Relaxed structures from a DFT study of the reaction Si-Si + HF → Si-F + H-Si of one molecule with one Si-Si bond in silicon-rich hydrogenated amorphous silicon nitride (SiN:H) with 13% H (modelled as Si52N56H16)

They can include metastable forms, forms that only their symmetry keeps from distorting, and reference structures, such as a clean host or a free molecule. Many lattices were held, and may come from another functional. Learned potentials proposed many of the starting structures, and made any amorphous part.

A cell of the film with the gas or its products, at a minimum along the reaction's path (1 F, 17 H, 56 N and 52 Si atoms), relaxed in r2SCAN+rVV10:
126
Lattice="11.4863 -0.1544 0.0192 -0.1547 11.3908 0.1011 0.0189 0.1016 11.1727" pbc="T T T"
N 4.795 5.609 0.223
Si 7.416 6.917 0.177
Si 5.061 3.86 0.439
H 10.626 1.452 0.604
Si 2.147 3.23 0.551
H 7.715 5.569 0.689
N 8.959 10.481 0.775
N 1.66 1.599 0.911
Si 0.887 10.035 0.903
N -0.044 6.69 1.033
H 4.256 10.388 0.955
Si 4.762 7.16 1.081
Si 9.439 8.912 1.26
N 6.399 7.605 1.422
N 7.792 1.491 1.472
F 10.508 1.882 1.544
Si 10.434 5.221 1.714
N 11.102 9.024 1.678
Si 7.977 11.245 1.987
N 4.779 3.45 2.096
N 2.034 3.924 2.089
Si 4.894 10.802 2.228
Si 0.374 7.767 2.32
N 6.556 10.296 2.263
N 1.796 10.648 2.29
H 7.555 3.833 2.402
Si 1.84 0.943 2.587
H 8.242 5.412 2.586
Si 4.865 1.755 2.736
N 2.02 8.003 2.745
N 8.673 8.447 2.721
Si 6.961 8.661 2.694
Si 3.51 4.462 2.845
N 9.176 5.727 2.835
Si 7.78 2.457 2.882
Si 0.518 4.17 2.905
Si 3.411 6.882 2.872
H 8.751 11.246 3.237
N 3.29 1.426 3.537
Si 2.332 9.58 3.513
N 4.078 9.86 3.542
N 6.331 1.919 3.678
Si 9.353 7.189 3.729
N 11.074 7.213 3.785
N 0.569 1.04 3.876
N 9.175 2.331 3.895
Si 10.945 2.3 4.022
N 1.165 4.957 4.337
N 6.437 8.422 4.312
N 4.053 7.252 4.431
Si 4.816 8.801 4.674
H 8.941 2.769 4.79
H 6.672 5.859 4.776
Si 2.662 4.079 4.921
Si 0.432 6.401 4.897
N 1.436 9.888 5.059
Si 0.919 0.073 5.314
Si 3.206 1.834 5.262
N 8.716 7.362 5.342
Si 6.379 2.117 5.354
Si 7.018 7.169 5.392
N 11 2.802 5.729
H 6.849 3.488 5.692
N 1.656 7.262 5.685
H 7.375 1.152 5.883
N 4.816 1.712 5.938
Si 3.306 6.699 5.866
N 10.713 5.856 6.083
N 3.201 5.021 6.227
N 2.175 0.857 6.289
N 11.007 -0.065 6.441
Si 1.168 8.714 6.38
N 4.653 9.172 6.367
Si 11.264 4.32 6.646
Si 9.849 7.254 6.66
H 5.078 10.048 6.67
N 10.94 8.589 6.842
Si 10.823 1.591 6.919
N 6.428 7.169 7.052
Si 4.755 7.69 7.297
Si 1.922 5.116 7.415
Si 5.021 1.425 7.633
H 7.762 -0.029 7.654
H 10.41 4.169 7.829
H 8.469 4.362 7.823
Si 10.814 10.052 7.821
Si 2.073 1.298 8
N 1.947 8.704 7.99
H 5.004 11.374 8.037
N 9.546 1.877 8.06
N 0.564 2.113 8.092
N 6.5 2.201 8.163
N 7.622 4.771 8.214
N 9.036 7.249 8.216
N 3.601 2.081 8.307
Si 7.476 6.502 8.296
Si 7.954 1.241 8.37
Si 2.349 7.08 8.587
N 2.163 4.226 8.86
N 4.982 4.565 8.889
N 4.098 7.259 8.893
Si 6.478 3.742 8.97
Si 1.289 9.892 9.093
Si 3.634 3.52 9.216
N 9.633 9.963 9.186
Si 10.821 2.256 9.26
N 1.947 0.152 9.356
Si 9.681 8.162 9.602
Si 5.065 6.118 9.736
N 6.672 6.796 9.785
N 1.279 6.441 9.879
N 11.011 3.761 10.037
N 8.145 0.987 10.06
Si 1.111 4.685 10.134
H 9.025 5.284 10.211
Si 9.308 11.235 10.412
N 10.861 0.976 10.456
Si 0.267 7.582 10.633
N 6.524 3.367 10.73
N 1.212 9.088 10.675
Si 1.054 0.634 10.833
N 3.688 3.239 10.9
Si 9.596 4.177 11.012
Si 7.906 2.374 11.135
N 8.834 7.999 11.114
H 4.195 8.175 11.244

A cell of the film with the gas or its products, at a minimum along the reaction's path (1 F, 17 H, 56 N and 52 Si atoms), relaxed in r2SCAN+rVV10:
126
Lattice="11.4863 -0.1544 0.0192 -0.1547 11.3908 0.1011 0.0189 0.1016 11.1727" pbc="T T T"
H 1.545 4.653 0.098
H 4.12 8.041 0.114
N 4.736 5.579 0.249
Si 7.359 6.889 0.193
Si 4.951 3.818 0.45
H 7.646 5.541 0.707
F 0.317 3.037 0.802
Si 2.043 3.011 0.764
N 8.974 10.467 0.794
Si 0.858 9.973 0.906
N 1.891 1.328 0.973
N -0.039 6.623 0.974
H 4.229 10.338 0.958
Si 4.721 7.123 1.113
Si 9.403 8.879 1.257
N 6.355 7.577 1.445
N 7.883 1.483 1.499
N 11.075 8.924 1.633
Si 10.412 5.189 1.71
Si 7.984 11.214 2.003
N 4.754 3.37 2.106
N 2.06 3.856 2.197
Si 4.872 10.744 2.23
Si 0.361 7.68 2.29
N 6.545 10.273 2.26
N 1.745 10.498 2.333
H 7.517 3.806 2.484
H 8.208 5.424 2.538
Si 1.874 0.781 2.639
N 8.649 8.427 2.727
Si 6.939 8.636 2.703
Si 4.85 1.681 2.757
N 9.142 5.714 2.813
N 1.998 7.886 2.772
Si 7.767 2.423 2.919
Si 0.497 4.132 2.912
Si 3.538 4.403 2.904
Si 3.409 6.806 2.91
H 8.733 11.198 3.268
Si 2.309 9.461 3.538
N 4.057 9.786 3.537
N 3.294 1.325 3.582
N 6.319 1.845 3.694
Si 9.329 7.162 3.728
N 11.052 7.162 3.762
N 0.561 0.972 3.882
N 9.176 2.276 3.905
Si 10.952 2.242 4.041
N 6.423 8.393 4.322
N 1.137 4.905 4.367
N 4.044 7.21 4.462
Si 4.805 8.763 4.688
H 8.971 2.753 4.789
H 6.657 5.829 4.788
Si 2.643 4.026 4.95
Si 0.411 6.37 4.892
N 1.414 9.84 5.065
Si 3.192 1.776 5.289
N 8.699 7.339 5.346
Si 6.363 2.052 5.375
Si 7.002 7.14 5.402
Si 0.748 11.412 5.439
N 11 2.757 5.72
H 6.851 3.424 5.691
N 1.631 7.235 5.681
H 7.352 1.088 5.912
Si 3.282 6.668 5.893
N 4.797 1.68 5.973
N 10.687 5.839 6.073
N 3.194 4.981 6.241
N 2.158 0.806 6.312
Si 1.138 8.69 6.378
N 4.646 9.146 6.375
Si 11.237 4.294 6.617
N 10.838 11.293 6.564
Si 9.824 7.229 6.674
H 5.06 10.027 6.679
Si 10.804 1.563 6.931
N 10.918 8.559 6.867
N 6.403 7.135 7.062
Si 4.738 7.672 7.315
Si 1.898 5.114 7.39
Si 4.974 1.418 7.676
H 10.33 4.124 7.745
H 8.355 4.303 7.795
H 7.569 11.341 7.788
N 1.966 8.751 7.942
Si 10.786 10.026 7.853
Si 2.037 1.272 8.019
N 9.522 1.86 8.061
N 0.551 2.123 8.082
H 4.918 11.367 8.098
N 6.463 2.176 8.192
N 8.995 7.227 8.23
N 3.545 2.097 8.326
N 7.56 4.736 8.261
Si 7.436 6.47 8.319
Si 7.933 1.222 8.392
Si 2.321 7.123 8.509
N 2.089 4.271 8.875
N 4.061 7.253 8.91
Si 6.409 3.706 9.012
N 4.907 4.526 8.955
Si 1.282 9.887 9.088
N 9.586 9.962 9.199
Si 10.809 2.247 9.264
Si 3.526 3.519 9.259
N 1.933 0.133 9.371
N 1.076 6.569 9.639
Si 9.602 8.183 9.614
Si 5.005 6.098 9.763
N 6.617 6.763 9.801
N 10.928 3.846 9.9
Si 0.927 4.888 9.938
N 8.136 0.982 10.083
H 8.936 5.307 10.255
N 10.885 0.958 10.412
Si 9.338 11.265 10.444
Si 0.176 7.638 10.606
N 1.219 9.061 10.662
N 6.436 3.304 10.771
Si 1.015 0.581 10.866
N 3.486 3.268 10.942
Si 9.555 4.185 10.986
Si 7.881 2.358 11.15
N 8.758 7.985 11.123

A cell of the film after the reaction (1 F, 17 H, 56 N and 52 Si atoms), relaxed in r2SCAN+rVV10:
126
Lattice="11.4863 -0.1544 0.0192 -0.1547 11.3908 0.1011 0.0189 0.1016 11.1727" pbc="T T T"
H 1.457 4.478 0.145
H 4.111 8.045 0.104
Si 7.357 6.899 0.203
N 4.762 5.591 0.258
Si 5.053 3.849 0.487
Si 2.224 2.928 0.666
H 7.639 5.554 0.732
N 8.933 10.454 0.803
Si 0.83 10.039 0.903
N -0.051 6.644 1.001
H 4.226 10.365 0.974
Si 4.717 7.143 1.112
N 1.544 1.475 1.179
Si 9.398 8.879 1.272
N 6.348 7.601 1.445
N 7.87 1.482 1.514
Si 10.418 5.191 1.704
N 11.066 8.962 1.658
Si 7.97 11.214 2.019
N 4.749 3.4 2.137
N 2.023 3.868 2.066
Si 0.35 7.717 2.305
N 6.53 10.286 2.293
N 1.741 10.55 2.344
Si 4.858 10.763 2.255
H 7.49 3.808 2.485
H 8.227 5.379 2.566
Si 1.798 0.808 2.738
N 8.638 8.412 2.736
Si 6.931 8.644 2.717
Si 4.822 1.702 2.793
N 9.159 5.689 2.829
N 1.988 7.922 2.778
Si 7.745 2.426 2.928
Si 0.504 4.11 2.883
Si 3.477 4.422 2.862
Si 3.389 6.833 2.904
H 8.735 11.199 3.278
Si 2.295 9.494 3.546
N 3.26 1.353 3.617
N 4.044 9.807 3.556
N 6.302 1.854 3.714
Si 9.324 7.151 3.735
N 11.043 7.17 3.772
N 9.156 2.305 3.914
N 0.514 0.969 3.961
Si 10.928 2.248 4.066
N 1.126 4.905 4.325
N 6.416 8.399 4.335
N 4.036 7.224 4.455
Si 4.797 8.773 4.696
H 8.957 2.82 4.778
H 6.639 5.832 4.788
Si 2.628 4.031 4.935
Si 0.4 6.364 4.889
N 1.4 9.847 5.086
Si 3.172 1.785 5.329
Si 6.348 2.067 5.396
Si 6.992 7.138 5.408
N 8.692 7.32 5.352
Si 0.723 11.407 5.494
N 10.964 2.785 5.735
H 6.819 3.445 5.709
N 1.62 7.233 5.678
H 7.347 1.112 5.928
Si 3.277 6.684 5.884
N 4.785 1.678 5.991
N 10.689 5.827 6.083
N 3.191 4.998 6.214
N 2.139 0.808 6.344
Si 1.126 8.684 6.391
N 4.639 9.15 6.386
N 10.798 11.291 6.589
Si 11.248 4.295 6.654
Si 9.821 7.221 6.679
H 5.05 10.033 6.691
Si 10.761 1.571 6.934
N 10.905 8.556 6.872
N 6.399 7.135 7.069
Si 4.733 7.672 7.318
Si 1.921 5.136 7.393
Si 4.957 1.416 7.694
H 10.383 4.155 7.824
H 8.404 4.315 7.827
H 7.547 11.34 7.791
Si 10.763 10.02 7.869
N 1.94 8.743 7.965
Si 2.005 1.278 8.051
N 9.48 1.882 8.066
N 0.504 2.127 8.063
H 4.911 11.367 8.118
N 6.444 2.18 8.21
N 8.999 7.217 8.236
N 3.528 2.097 8.335
N 7.581 4.739 8.253
Si 7.44 6.47 8.321
Si 7.904 1.22 8.402
Si 2.317 7.124 8.532
N 2.162 4.338 8.89
N 4.943 4.54 8.946
N 4.06 7.25 8.913
Si 6.438 3.716 9.018
Si 1.259 9.896 9.108
N 9.559 9.945 9.207
Si 10.779 2.236 9.273
Si 3.575 3.521 9.257
N 1.894 0.127 9.389
Si 9.604 8.17 9.623
N 1.105 6.545 9.706
Si 5.017 6.103 9.764
N 6.627 6.77 9.806
N 10.945 3.799 10
Si 0.946 4.852 9.955
N 8.091 0.963 10.091
F 1.498 2.436 10.301
H 8.92 5.281 10.272
N 10.801 0.951 10.42
Si 9.29 11.244 10.449
Si 0.181 7.638 10.626
N 1.193 9.081 10.685
N 6.506 3.343 10.785
Si 0.956 0.694 10.882
N 3.676 3.223 10.95
Si 9.55 4.168 11.009
N 8.77 7.974 11.136
Si 7.902 2.345 11.159
